Relaxed point defects in YVO4 (I41/a)

Each is one defect in a periodic cell, named by the atoms that it adds and removes. Nearby atoms may have rearranged, and its site needn't be the most stable one. Unless it was free, the lattice is the bulk crystal's, which may come from another functional.

One interstitial Cl atom (ClO48V12Y12, net moment 1 μB), relaxed in r2SCAN with the lattice free:
73
Lattice="2.4985 7.529 -5.6022 2.557 7.5423 5.6464 15.2769 15.0347 0.0969" pbc="T T T"
V 5.013 11.273 -4.147
Y 7.576 13.789 -4.117
V 10.165 16.289 -4.109
Y 17.737 23.754 -4.111
O 4.264 9.991 -3.283
O 5.781 12.522 -3.216
O 9.397 15.009 -3.232
O 10.867 17.604 -3.236
O 14.502 20.003 -3.246
O 15.936 22.525 -3.174
O 8.434 12.527 -2.303
O 11.937 15.087 -2.252
O 1.809 4.992 -2.245
O 3.233 7.552 -2.245
O 6.887 9.995 -2.231
O 13.433 17.545 -2.203
Y 5.15 8.734 -1.374
V 7.707 11.266 -1.366
V 2.539 6.267 -1.341
Y 5.013 13.661 -1.322
Y 10.063 13.921 -1.297
V 12.701 16.289 -1.29
Y 10.148 18.804 -1.297
Y 15.245 18.802 -1.306
V 12.69 21.289 -1.273
Y 15.187 23.743 -1.302
O 4.724 10.953 -0.706
O 1.208 1.972 -0.478
O 8.958 10.504 -0.475
O 11.12 12.125 -0.548
O 3.827 5.554 -0.443
O 6.341 6.952 -0.436
O 13.972 15.502 -0.413
O 8.817 15.622 -0.376
O 11.384 17.027 -0.417
O 14.014 20.595 -0.403
O 16.527 22.047 -0.36
O 6.657 12.11 -0.329
Cl 18.434 25.567 -0.314
O 13.924 18.026 0.528
O 3.853 8.054 0.616
O 6.399 9.461 0.601
O 8.937 13.135 0.64
O 6.297 14.517 0.608
O 11.44 14.532 0.595
O 8.872 18.111 0.61
O 16.517 19.517 0.643
O 11.446 19.551 0.576
O 13.98 23.092 0.612
O 16.473 24.52 0.698
O 19.113 28.098 0.705
Y 10.176 11.295 1.445
V 12.662 18.734 1.447
Y 5.237 11.332 1.547
V 7.61 13.815 1.479
V 12.721 13.763 1.469
Y 10.119 16.29 1.494
Y 15.307 21.38 1.507
V 17.819 23.812 1.596
O 11.881 17.5 2.328
O 6.928 12.551 2.444
O 8.327 15.087 2.397
O 13.533 19.999 2.396
O 17.124 22.537 2.48
O 18.578 25.055 2.52
O 14.286 17.479 3.194
O 4.369 7.463 3.416
O 5.835 10.046 3.397
O 9.479 12.495 3.415
O 10.877 15.038 3.4
O 15.95 20.236 3.393
V 14.636 19.099 3.72
V 5.045 8.784 4.284

One interstitial F atom (FO48V12Y12, net moment 1 μB), relaxed in r2SCAN with the lattice free:
73
Lattice="2.4773 7.4964 -5.5886 2.5134 7.5184 5.6344 15.1098 14.9689 0.0785" pbc="T T T"
V 15.184 21.185 -4.285
Y 7.486 13.739 -4.115
V 10.042 16.221 -4.088
Y 17.626 23.753 -4.067
O 15.712 22.507 -3.359
O 10.708 17.59 -3.269
O 14.397 19.987 -3.32
O 4.28 9.981 -3.234
O 5.695 12.529 -3.219
O 9.232 14.96 -3.21
O 11.671 15.166 -2.49
O 3.16 7.506 -2.261
O 1.761 4.94 -2.191
O 6.782 9.987 -2.197
O 8.243 12.522 -2.231
O 13.223 17.517 -2.176
V 12.526 16.147 -1.359
V 2.477 6.227 -1.326
Y 4.994 8.724 -1.328
V 7.542 11.25 -1.299
Y 4.934 13.745 -1.301
Y 10.014 13.767 -1.332
V 7.491 16.241 -1.296
Y 15.052 18.71 -1.301
Y 10.039 18.761 -1.315
V 12.531 21.259 -1.283
V 17.576 26.215 -1.258
O 14.192 15.753 -0.556
O 8.858 10.518 -0.453
O 12.685 14.392 -0.453
O 1.288 2.039 -0.427
O 3.781 5.529 -0.437
O 6.226 6.923 -0.444
O 3.755 10.544 -0.44
O 6.264 11.952 -0.404
O 11.368 12.045 -0.383
O 8.77 15.529 -0.402
O 11.285 16.834 -0.409
O 13.826 20.508 -0.419
O 16.287 21.964 -0.399
O 8.712 12.974 0.538
O 3.74 8.032 0.571
O 6.282 9.409 0.569
O 6.258 14.508 0.576
O 8.794 18.072 0.607
O 11.285 19.436 0.587
O 16.333 19.469 0.628
O 13.77 23.015 0.57
O 16.307 24.482 0.635
O 13.857 18.045 0.659
O 19.135 27.94 0.849
F 10.791 14.361 0.9
V 2.5 3.774 1.444
Y 5.077 11.159 1.52
Y 10.066 11.272 1.47
V 7.503 13.752 1.48
V 12.559 18.754 1.524
Y 15.051 21.234 1.484
V 17.565 23.728 1.541
Y 9.969 16.319 1.557
O 6.777 12.503 2.418
O 8.235 15.022 2.399
O 11.822 17.478 2.413
O 13.264 20.045 2.431
O 16.815 22.455 2.427
O 18.306 24.976 2.469
O 4.251 7.49 3.391
O 5.778 10.002 3.393
O 9.359 12.501 3.356
O 10.757 15.064 3.447
O 14.344 17.461 3.431
O 15.815 19.942 3.381
Y 12.558 16.237 4.3
